Relaxed surfaces of TiNb15Ge12Si4Co16 (R3m)

Miller indices refer to the conventional cell with roughly a = 16.0 Å, c = 9.8 Å. A slab's termination, or an adsorbate's site, needn't be the most stable one. Unless it was free, the lattice is the bulk crystal's, which may come from another functional.

A (13-41) slab (48 Co, 36 Ge, 45 Nb, 12 Si and 3 Ti atoms), relaxed in r2SCAN with the first 48 atoms held:
144
Lattice="11.2986 0 0 5.6432 17.8662 0 0 0 24.6638" pbc="T T F"
Co 4.264 3.593 11.036
Co 9.913 3.556 10.963
Ge 5.642 8.036 11.026
Nb 8.461 8.029 11.017
Ge 11.291 8.039 11.002
Nb 2.819 8.059 11.003
Co 4.188 12.509 10.999
Co 9.922 12.502 11.002
Ge 5.638 16.971 11
Nb 8.465 16.982 10.983
Ge 11.288 16.95 10.987
Nb 14.107 16.953 10.999
Ge 2.827 1.791 11.895
Nb 5.652 1.801 11.902
Ge 8.476 1.788 11.888
Nb 11.301 1.788 11.877
Co 7.063 6.238 11.93
Co 12.709 6.255 11.894
Nb 5.627 10.723 11.891
Ge 8.469 10.716 11.895
Nb 11.301 10.736 11.885
Si 14.113 10.729 11.889
Co 12.709 15.147 11.884
Co 7.057 15.187 11.891
Co 4.237 0 12.784
Co 9.886 0.002 12.787
Nb 2.843 4.475 12.794
Si 5.653 4.493 12.8
Nb 8.46 4.476 12.796
Ge 11.298 4.466 12.781
Co 9.853 8.898 12.804
Co 4.194 8.983 12.761
Ge 5.645 13.403 12.79
Nb 8.489 13.398 12.775
Si 11.299 13.404 12.757
Nb 14.106 13.398 12.773
Co 12.705 11.629 13.638
Co 1.409 2.68 13.68
Co 7.059 2.723 13.692
Ti 5.658 7.132 13.687
Si 8.442 7.14 13.683
Nb 11.28 7.142 13.682
Ge 2.848 7.152 13.677
Co 7.056 11.612 13.679
Nb 5.649 16.083 13.701
Ge 8.472 16.077 13.677
Nb 11.298 16.064 13.664
Ge 14.121 16.08 13.683
Ge 5.554 6.252 7.402
Ge 11.201 6.253 7.39
Ge 5.529 15.184 7.397
Ge 11.197 15.171 7.44
Co 4.244 1.701 7.537
Co 4.339 10.666 7.522
Co 10.064 1.809 7.564
Nb 2.7 6.422 7.562
Nb 8.364 6.452 7.555
Co 10.064 10.769 7.584
Nb 8.32 15.419 7.558
Nb 13.978 15.363 7.585
Ge 8.516 0.068 8.237
Ge 8.507 9.021 8.243
Ge 14.132 8.987 8.247
Si 2.852 0.056 8.326
Nb 5.714 8.874 8.34
Nb 5.739 17.803 8.337
Nb 11.347 17.804 8.337
Co 1.418 4.473 8.376
Co 7.105 4.54 8.362
Nb 11.365 8.906 8.353
Co 12.72 13.438 8.427
Co 7.089 13.475 8.363
Ge 5.709 2.698 9.144
Nb 2.868 2.65 9.222
Nb 8.537 2.658 9.205
Si 11.375 2.682 9.205
Co 4.182 7.156 9.23
Co 9.838 7.17 9.225
Ge 5.717 11.634 9.162
Nb 8.542 11.604 9.225
Nb 14.158 11.596 9.231
Si 11.373 11.651 9.239
Co 9.805 16.134 9.211
Co 15.453 16.06 9.247
Co 1.417 0.894 10.078
Co 7.068 0.883 10.093
Ge 2.827 5.342 10.11
Nb 5.663 5.342 10.108
Ge 8.485 5.346 10.108
Nb 11.306 5.333 10.078
Co 7.065 9.816 10.1
Co 12.716 9.856 10.124
Nb 5.636 14.272 10.086
Ge 8.503 14.284 10.098
Ti 11.319 14.262 10.104
Si 14.091 14.269 10.108
Co 9.908 14.282 14.539
Nb 2.827 0.92 14.576
Ge 5.66 0.898 14.574
Nb 8.48 0.929 14.597
Ge 11.302 0.917 14.604
Co 4.278 5.36 14.572
Co 9.85 5.38 14.569
Ge 5.653 9.81 14.558
Nb 8.474 9.821 14.59
Ge 11.304 9.837 14.566
Nb 14.132 9.848 14.576
Co 15.561 14.319 14.6
Co 7.026 7.984 15.422
Co 12.667 8.025 15.448
Nb 11.348 12.53 15.435
Co 12.663 16.947 15.439
Ge 2.887 3.553 15.528
Nb 5.698 3.6 15.451
Si 8.521 3.59 15.475
Nb 11.323 3.614 15.462
Nb 5.701 12.522 15.466
Ge 8.53 12.479 15.525
Ge 14.196 12.486 15.508
Co 7.025 16.96 15.516
Co 4.264 1.691 16.317
Co 9.838 1.8 16.304
Si 5.706 6.188 16.302
Nb 2.927 6.322 16.332
Nb 8.525 6.311 16.32
Co 4.271 10.64 16.314
Co 9.925 10.646 16.315
Si 5.684 15.134 16.349
Nb 8.54 15.225 16.343
Nb 14.211 15.245 16.343
Ge 11.318 6.204 16.429
Ge 11.321 15.116 16.414
Ti 16.615 17.599 17.036
Co 1.479 4.5 17.149
Co 7.151 4.504 17.09
Nb 5.505 8.674 17.094
Nb 11.181 8.747 17.124
Co 12.792 13.406 17.143
Nb 11.208 17.658 17.142
Si 8.564 17.787 17.079
Co 7.081 13.486 17.151
Ge 8.349 0 17.286
Ge 8.361 8.929 17.281
Ge 14.027 8.924 17.288

A (12-32) slab (48 Co, 36 Ge, 45 Nb, 12 Si and 3 Ti atoms), relaxed in r2SCAN with the first 72 atoms held:
144
Lattice="11.2986 0 0 -5.6463 17.8633 0 0 0 28.0905" pbc="T T F"
Co 4.237 2.68 11.816
Co 9.886 2.677 11.817
Nb -0.015 7.147 11.822
Ge 2.851 7.142 11.812
Si 8.445 7.148 11.824
Ti 5.662 7.152 11.832
Co -1.383 11.647 11.798
Co 4.267 11.574 11.835
Ge -2.824 16.078 11.821
Nb 0.008 16.069 11.802
Si 2.82 16.072 11.809
Nb 5.633 16.075 11.814
Ge -0.005 0.88 12.734
Nb 2.815 0.892 12.731
Ge 5.645 0.893 12.714
Nb 8.471 0.876 12.702
Co 1.413 5.36 12.709
Co 7.066 5.396 12.727
Nb -2.836 9.811 12.713
Ge 0.002 9.829 12.707
Nb 2.846 9.813 12.712
Si 5.656 9.795 12.707
Co -4.237 14.291 12.711
Co 1.413 14.303 12.668
Nb 0.006 3.557 13.62
Ge 2.828 3.576 13.604
Nb 5.655 3.594 13.601
Ge 8.478 3.57 13.606
Co -1.455 8.038 13.602
Co 4.278 8.041 13.608
Ge -2.82 12.506 13.6
Nb 0.006 12.513 13.59
Ge 2.83 12.5 13.603
Nb 5.655 12.488 13.603
Co 4.2 16.945 13.554
Co -1.439 16.988 13.64
Co 1.416 1.777 14.536
Co 7.063 1.785 14.497
Ge 0.002 6.247 14.499
Nb 2.846 6.26 14.489
Si 5.656 6.267 14.471
Nb 8.463 6.262 14.488
Co 1.413 10.718 14.498
Co 7.062 10.676 14.482
Nb -2.832 15.201 14.508
Ge -0.002 15.186 14.499
Nb 2.825 15.187 14.479
Ge 5.648 15.21 14.501
Ti 0.012 0.008 15.405
Si 2.796 0.004 15.397
Nb 5.634 0.003 15.395
Co -1.383 4.429 15.408
Co 4.267 4.502 15.371
Nb -0.016 8.93 15.387
Ge 2.825 8.934 15.394
Nb 5.658 8.924 15.375
Si 8.469 8.928 15.382
Co -1.409 13.396 15.39
Co 4.24 13.399 15.389
Ge 2.854 17.861 15.385
Co 7.062 7.159 16.241
Si 0.007 2.651 16.28
Nb 2.814 2.666 16.286
Ge 5.651 2.684 16.28
Nb 8.495 2.669 16.286
Co 1.413 7.146 16.284
Nb -2.824 11.595 16.276
Ge -0.002 11.599 16.307
Nb 2.818 11.61 16.304
Ge 5.648 11.611 16.287
Co -4.23 16.114 16.3
Co 1.416 16.078 16.282
Co 1.428 16.156 7.627
Ge -2.833 14.339 8.248
Si 2.782 14.412 8.321
Co 4.325 0.74 8.384
Ti -0.001 14.394 8.401
Nb 5.751 14.555 8.396
Ge 5.661 17.084 9.114
Co 1.396 12.632 9.241
Co 7.003 12.607 9.217
Nb -2.852 16.897 9.169
Si 0.014 16.98 9.175
Nb 2.874 17.059 9.199
Co 7.015 3.534 9.275
Ge -2.863 10.699 9.946
Ge 2.827 1.805 9.95
Ge 8.5 1.828 9.969
Ge 2.768 10.706 9.992
Nb 0.018 1.824 10.079
Nb 5.653 1.769 10.071
Nb 5.596 10.736 10.094
Nb -0.082 10.755 10.073
Co -1.36 15.2 10.066
Co 4.231 15.222 10.056
Co -1.528 6.294 10.177
Ge -0.021 4.51 10.849
Co 1.392 0.049 10.946
Nb 2.763 4.444 10.944
Ge 5.59 4.519 10.885
Nb -2.833 13.375 10.905
Si -0.006 13.397 10.909
Nb 2.808 13.403 10.901
Ge 5.628 13.397 10.932
Co 1.432 17.825 10.932
Nb 8.432 4.493 10.962
Co 7.062 8.949 11.037
Co 1.39 8.959 10.995
Co 4.187 0.865 17.144
Co -1.488 9.758 17.07
Co 4.2 9.808 17.117
Nb 5.644 14.327 17.148
Co 9.926 0.892 17.151
Nb -0.022 5.351 17.196
Ge 2.81 5.355 17.16
Nb 5.638 5.369 17.196
Ge 8.453 5.352 17.168
Ge -2.808 14.25 17.245
Nb -0.015 14.276 17.151
Ge 2.816 14.279 17.26
Co 1.434 3.5 18.024
Nb 2.764 8.009 18.029
Nb 8.386 8.016 17.998
Co 7.012 12.535 17.964
Nb -2.794 16.915 18.016
Nb 2.808 17.016 18.039
Si 5.673 17.018 18.046
Co 7.097 3.536 18.052
Ge -0.074 8.04 18.105
Ge 5.6 8.059 18.133
Ge 0.006 16.914 18.098
Co 4.326 15.368 18.835
Si 2.791 1.68 18.927
Nb 5.685 1.681 18.884
Nb -0.05 1.839 18.917
Co -1.454 6.141 18.881
Co 4.203 6.151 18.88
Ge 8.474 1.695 18.991
Co 1.395 0.032 19.639
Nb 8.599 4.214 19.718
Nb 2.824 4.32 19.737
Ge 0.063 4.445 19.899
Ge 5.697 4.374 19.911
Co 4.203 2.505 20.476
